Relaxed structures: Fm-3m YSe(100) on Fm-3m ErAs(100)

1 cell of YSe(100) on 1 of ErAs(100), with [01-1] along [011]; the film is strained by −0.1% and −0.1% in the plane and +0.2% along its normal. The learned potential PET-MAD placed the film on the substrate, for up to three pairs of terminations. DFT then relaxed up to 6 Å on each side of the interface, with the rest of the substrate held and the rest of the film rigid, and the same atoms of each slab alone.

The interface (5 As, 5 Er, 5 Se and 5 Y atoms), relaxed in r2SCAN+rVV10:
20
Lattice="4.0578 0 0 0 4.0578 0 0 0 40.32" pbc="T T F"
As 2.027 2.033 7.051
Er 4.054 0.005 7.198
As 4.054 0.002 10.033
Er 2.027 2.031 10.001
Er 0 0 12.923
As 2.029 2.029 12.923
As 0 0 15.8
Er 2.029 2.029 15.776
Er 0.001 0 18.616
As 2.03 2.029 18.682
Se 0.002 0 21.529
Y 2.031 2.029 21.526
Se 2.031 2.029 24.397
Y 0.002 4.057 24.425
Se 0.003 0 27.27
Y 2.032 2.029 27.27
Se 2.031 2.024 30.061
Y 0.004 4.051 30.208
Y 2.032 2.026 32.784
Se 0.003 4.055 33.182

The strained slab of Fm-3m YSe(100) alone (5 Se and 5 Y atoms), relaxed in r2SCAN+rVV10:
10
Lattice="4.0578 0 0 0 4.0578 0 0 0 25.6" pbc="T T F"
Se 0.007 0.004 6.862
Y 2.036 2.033 7.297
Y 0.008 0.003 9.855
Se 2.037 2.033 10.01
Se 0.01 0.007 12.806
Y 2.039 2.036 12.806
Se 2.038 2.031 15.597
Y 0.01 0.001 15.744
Y 2.038 2.033 18.32
Se 0.01 0.005 18.718
